Relaxed structures: BaSnO3/Ba0.5Sr0.5HfO3 on BaSnO3(001)

Each layer is strained to the substrate's lattice, and an alloy is one ordered cell. In a superlattice, the layers' middles were held while the interfaces relaxed.

A superlattice of the two layers (Ba18Hf11O72Sn13Sr6), relaxed in r2SCAN:
120
Lattice="5.842 0 0 0 5.842 0 0 0 49.5987" pbc="T T T"
Hf 0.014 0 0.014
O 4.406 1.486 0.034
Sn 2.921 2.909 0.016
O 1.443 4.347 0.028
O 4.389 4.362 0.147
O 0.11 0.165 2.069
O 2.749 2.813 2.067
Sr 0.038 2.874 2.05
Ba 2.937 5.821 2.051
O 4.549 4.216 3.9
O 4.262 1.334 4.135
Hf 2.93 2.924 4.133
O 1.59 4.505 4.142
Hf 5.839 5.833 4.14
O 1.31 1.612 4.356
Ba 2.891 0.031 6.203
Sr 5.802 2.961 6.196
O 3.149 3.068 6.199
O 5.691 5.616 6.205
O 1.337 1.584 7.997
Hf 0 0 8.271
O 4.292 1.371 8.272
Hf 2.921 2.921 8.271
O 1.55 4.471 8.269
O 4.505 4.258 8.545
O 0.161 0.234 10.339
O 2.685 2.762 10.339
Sr 0.039 2.881 10.339
Ba 2.949 5.814 10.339
O 4.505 4.258 12.132
Hf 0 0 12.406
O 4.292 1.371 12.405
Hf 2.921 2.921 12.406
O 1.55 4.471 12.408
O 1.337 1.584 12.68
Ba 2.893 0.028 14.474
Sr 5.803 2.961 14.474
O 3.157 3.08 14.474
O 5.681 5.608 14.474
O 1.34 1.581 16.285
O 4.292 1.368 16.543
Hf 2.924 2.921 16.544
O 1.553 4.471 16.538
Hf 0 5.838 16.544
O 4.508 4.255 16.813
O 0.143 0.214 18.619
O 2.705 2.783 18.619
Sr 0.04 2.875 18.631
Ba 2.951 5.81 18.617
O 4.535 4.231 20.479
Hf 0.006 0.006 20.686
O 4.255 1.339 20.677
Hf 2.913 2.915 20.686
O 1.589 4.514 20.683
O 1.293 1.631 20.902
Ba 2.909 0.011 22.775
Sr 5.812 2.944 22.791
O 3.077 3.019 22.759
O 5.742 5.695 22.759
O 1.474 1.449 24.664
O 4.443 1.527 24.77
Sn 2.923 2.931 24.797
O 1.397 4.322 24.764
Sn 5.832 5.84 24.797
O 4.335 4.43 24.921
Ba 2.918 0.003 26.876
O 0.059 0.054 26.866
O 2.865 2.867 26.866
Ba 5.837 2.925 26.858
Sn 0.002 0.005 28.935
O 4.369 1.451 28.931
Sn 2.916 2.919 28.935
O 1.471 4.395 28.934
O 4.387 4.376 28.889
O 1.45 1.472 28.983
Ba 2.921 0 31.006
O 2.936 2.936 31.004
Ba 5.84 2.923 31.004
O 5.826 5.828 31.004
Sn 0 0 33.073
O 1.46 1.461 33.073
O 4.381 1.46 33.073
Sn 2.921 2.921 33.073
O 1.461 4.382 33.073
O 4.382 4.381 33.073
O 0 0 35.139
Ba 2.921 0 35.139
Ba 0 2.921 35.139
O 2.921 2.921 35.139
Sn 0 0 37.205
O 1.46 1.461 37.205
O 4.381 1.46 37.204
Sn 2.921 2.921 37.205
O 1.461 4.382 37.205
O 4.382 4.381 37.204
O 0 0 39.27
Ba 2.921 0 39.27
Ba 0 2.921 39.27
O 2.921 2.921 39.27
Sn 0.002 0.001 41.335
O 1.462 1.459 41.319
O 4.383 1.46 41.335
Sn 2.92 2.919 41.335
O 1.461 4.381 41.334
O 4.382 4.382 41.349
O 0.024 0.021 43.399
Ba 0.002 2.92 43.399
O 2.9 2.9 43.398
Ba 2.923 5.841 43.397
O 4.384 4.378 45.413
O 1.463 1.462 45.516
O 4.379 1.458 45.466
Sn 2.927 2.923 45.466
O 1.467 4.383 45.469
Sn 5.841 5.838 45.463
Ba 0.005 2.915 47.525
O 2.98 2.978 47.531
Ba 2.924 5.84 47.51
O 5.792 5.796 47.519
O 1.481 1.446 49.492
